Relaxed surfaces of N2O2H2Y6Se6Mg3 (P-1)

Miller indices refer to the conventional cell with roughly a = 6.7 Å, b = 6.7 Å, c = 10.2 Å, alpha = 96.3°, beta = 96.3°, gamma = 120.1°. A slab's termination, or an adsorbate's site, needn't be the most stable one. Unless it was free, the lattice is the bulk crystal's, which may come from another functional.

A (1-22) slab (8 H, 12 Mg, 8 N, 8 O, 24 Se and 24 Y atoms), relaxed in r2SCAN:
84
Lattice="11.5767 0 0 -2.0453 11.4896 0 0 0 26.0244" pbc="T T F"
H 2.838 0.572 7.843
N 1.518 8.033 8.023
O 2.158 4.38 8.051
Se 6.155 1.033 8.216
Se 5.531 4.895 8.325
Y 2.879 6.447 8.359
Se 4.863 8.672 8.388
Y 2.176 10.08 8.535
Se 9.923 1.711 8.621
Y 3.559 2.676 8.576
Se 9.344 5.525 8.635
Se 8.542 9.396 8.598
Mg 7.66 3.29 8.723
Mg 7.009 7.105 8.697
Mg 6.263 10.927 8.708
Y 0.293 3.906 8.984
Y -0.412 7.984 8.956
Y 0.909 0.125 9.098
O 1.58 2.213 9.592
N 0.238 10.036 9.618
H 1.01 6.003 9.769
H 3.462 6.554 10.597
N 4.207 2.588 10.678
O 2.864 10.385 10.737
Y 5.624 0.981 11.102
Se 6.818 7.055 11.278
Se 6.168 10.935 11.344
Mg 9.756 1.66 11.413
Se 7.543 3.219 11.358
Y 4.905 4.647 11.372
Mg 9.055 5.493 11.373
Y 4.226 8.683 11.403
Mg 8.381 9.314 11.394
Y 0.879 9.949 11.73
Y 2.269 2.482 11.778
Se -0.361 3.917 11.774
Se -1.039 7.695 11.792
Se 0.351 0.075 11.866
Y 1.559 6.159 11.96
O 2.249 8.242 12.41
N 2.954 4.544 12.45
H 3.69 0.588 12.57
H 6.144 1.082 13.454
O 5.54 4.918 13.614
N 4.835 8.616 13.574
Y 6.23 7.001 14.064
Se 9.483 1.595 14.158
Se 8.828 5.465 14.232
Y 5.52 10.678 14.246
Y 6.91 3.211 14.295
Se 8.15 9.242 14.25
Mg 0.079 0.01 14.612
Mg -0.592 3.845 14.631
Y 3.563 4.477 14.621
Se 1.621 2.225 14.68
Se 0.971 6.105 14.746
Mg -1.266 7.667 14.651
Y 2.884 8.513 14.652
Se 0.246 9.941 14.666
Y 4.21 0.689 14.923
O 4.925 2.775 15.287
N 3.581 10.572 15.346
H 4.327 6.606 15.427
H 6.779 7.157 16.256
N 7.551 3.123 16.406
O 6.209 10.946 16.432
Y 8.926 1.545 16.926
Y 7.496 9.253 17.041
Y 8.201 5.176 17.069
Mg 1.526 2.233 17.316
Mg 0.78 6.054 17.327
Mg 0.129 9.87 17.301
Se 10.823 3.764 17.426
Se 10.022 7.634 17.389
Y 4.229 10.483 17.449
Se 9.443 11.449 17.403
Y 5.613 3.08 17.489
Se 2.926 4.487 17.637
Y 4.91 6.713 17.666
Se 2.258 8.264 17.7
Se 3.679 0.637 17.808
N 6.271 5.127 18.001
O 5.631 8.78 17.974
H 6.997 1.099 18.182

A (111) slab (8 H, 12 Mg, 8 N, 8 O, 24 Se and 24 Y atoms), relaxed in r2SCAN:
84
Lattice="11.6678 0 0 -5.7462 11.3961 0 0 0 25.9821" pbc="T T F"
H -2.092 4.489 7.882
O 2.043 4.609 7.904
N 5.925 4.53 8.004
Se -1.857 7.886 8.205
Se 2.066 7.995 8.307
Se 5.865 7.955 8.344
Y 3.986 5.508 8.4
Y 7.67 5.696 8.427
Y 0.181 5.636 8.548
Se 0.016 0.33 8.58
Se 3.859 0.362 8.589
Se 7.748 0.392 8.633
Mg -3.792 9.742 8.678
Mg 0.069 9.776 8.698
Mg 3.959 9.807 8.69
Y 9.869 2.522 9.021
Y 5.75 2.638 8.952
Y 1.906 2.728 8.984
N -0.068 3.645 9.539
H 7.896 3.64 9.664
O 3.864 3.674 9.711
O 7.88 6.215 10.575
N 0.137 6.288 10.706
H 3.838 6.26 10.653
Y -1.833 7.242 11.177
Y 1.892 7.451 11.26
Se -3.741 9.631 11.282
Se 0.024 9.647 11.341
Se 3.994 9.623 11.287
Mg 0.015 0.143 11.385
Mg 7.784 0.117 11.364
Mg 3.875 0.188 11.371
Y 5.991 7.32 11.391
Y -0.067 4.299 11.696
Se 1.926 2.014 11.823
Se 5.903 1.99 11.774
Se 9.678 1.996 11.781
Y 4.035 4.187 11.848
Y 7.76 4.378 11.866
N 5.804 5.336 12.394
O -1.954 5.403 12.507
H 2.091 5.354 12.473
H -1.979 7.943 13.509
O 2.066 7.894 13.475
N 5.976 7.961 13.588
Y 4.02 8.919 14.116
Y -3.922 9.11 14.134
Se -1.814 11.284 14.159
Se 2.103 11.301 14.201
Se 5.877 11.307 14.208
Y 0.179 8.998 14.286
Mg 1.983 1.713 14.611
Mg 5.843 1.758 14.597
Mg 9.743 1.784 14.618
Se 0.089 3.65 14.641
Y 5.789 5.977 14.591
Se 3.854 3.666 14.7
Se 7.786 3.674 14.695
Y -1.779 5.847 14.722
Y 1.945 6.056 14.805
N -0.024 7.009 15.276
H 7.942 7.037 15.329
O 3.901 7.082 15.408
O -3.752 9.623 16.271
H 3.884 9.657 16.318
N 0.18 9.653 16.443
Y -1.794 10.569 16.998
Y 6.031 10.659 17.03
Y 1.911 10.775 16.961
Se 9.778 1.509 17.35
Mg 0.043 3.521 17.284
Mg 7.821 3.49 17.292
Mg 3.904 3.555 17.305
Se 2 1.539 17.393
Se 5.843 1.571 17.402
Y -0.068 7.662 17.434
Se 5.915 5.342 17.638
Y 4.11 7.601 17.555
Y -3.874 7.789 17.582
Se -1.954 5.302 17.675
Se 1.969 5.411 17.777
N 5.855 8.767 17.978
O -1.931 8.688 18.078
H 2.204 8.808 18.1

A (-212) slab (8 H, 12 Mg, 8 N, 8 O, 24 Se and 24 Y atoms), relaxed in r2SCAN:
84
Lattice="11.5165 0 0 1.9529 11.4629 0 0 0 26.1008" pbc="T T F"
O 2.151 5.426 7.948
N 2.868 9.353 7.863
H 1.448 1.833 7.955
Se 4.792 1.115 8.192
Se 5.55 5 8.325
Y 3.431 7.307 8.373
Se 6.199 8.73 8.376
Y 3.065 3.528 8.473
Y 4.169 10.92 8.484
Se 9.925 8.151 8.629
Se 8.58 0.503 8.657
Mg 6.952 2.735 8.724
Se 9.293 4.305 8.669
Mg 7.683 6.565 8.732
Mg 8.254 10.374 8.729
Y 11.882 5.963 9.015
Y 12.582 9.608 9.003
Y 10.99 1.948 9.095
O 0.35 0.075 9.657
H 0.903 3.689 9.656
N 1.691 7.542 9.743
N 3.478 3.372 10.586
O 4.8 10.872 10.68
H 4.248 7.189 10.788
Y 4.135 1.285 11.212
Se 6.813 2.718 11.341
Se 7.476 6.565 11.328
Mg 9 4.366 11.428
Y 4.862 4.953 11.357
Mg 9.721 8.176 11.372
Y 5.69 8.941 11.353
Se 8.15 10.464 11.363
Mg 8.397 0.52 11.482
Se 10.543 2.182 11.839
Se 11.169 5.893 11.834
Y 2.109 7.419 11.842
Y 2.949 11.408 11.831
Y 1.709 3.615 11.915
Se 11.861 9.794 11.885
H 3.555 9.178 12.445
O 2.987 5.468 12.522
N 2.378 1.536 12.576
N 6.073 8.816 13.525
O 5.464 4.885 13.579
H 4.896 1.175 13.656
Se 8.106 0.558 14.216
Y 6.743 6.737 14.186
Y 6.342 2.933 14.258
Se 8.799 4.46 14.267
Se 9.424 8.17 14.261
Y 7.455 10.407 14.269
Mg 11.57 9.832 14.619
Y 2.761 1.412 14.748
Mg 10.247 2.177 14.729
Y 3.59 5.399 14.743
Mg 10.968 5.987 14.673
Se 2.254 11.351 14.738
Se 0.975 3.787 14.773
Se 1.638 7.635 14.76
Y 4.316 9.067 14.889
H 4.203 3.164 15.313
O 5.604 10.943 15.421
N 4.973 6.981 15.515
N 6.76 2.81 16.358
H 7.549 6.663 16.445
O 8.101 10.278 16.444
Y 8.978 8.405 17.005
Y 7.385 0.744 17.097
Y 8.086 4.389 17.086
Mg 0.768 3.787 17.369
Se 10.674 6.047 17.432
Mg 1.499 7.617 17.377
Se 11.387 9.85 17.444
Mg 2.15 11.441 17.372
Se 10.043 2.201 17.472
Y 5.386 6.825 17.628
Y 6.236 10.896 17.617
Se 2.252 1.622 17.725
Y 5.021 3.045 17.728
Se 2.901 5.352 17.776
Se 3.66 9.238 17.909
H 7.003 8.519 18.146
N 5.583 1 18.237
O 6.301 4.926 18.153
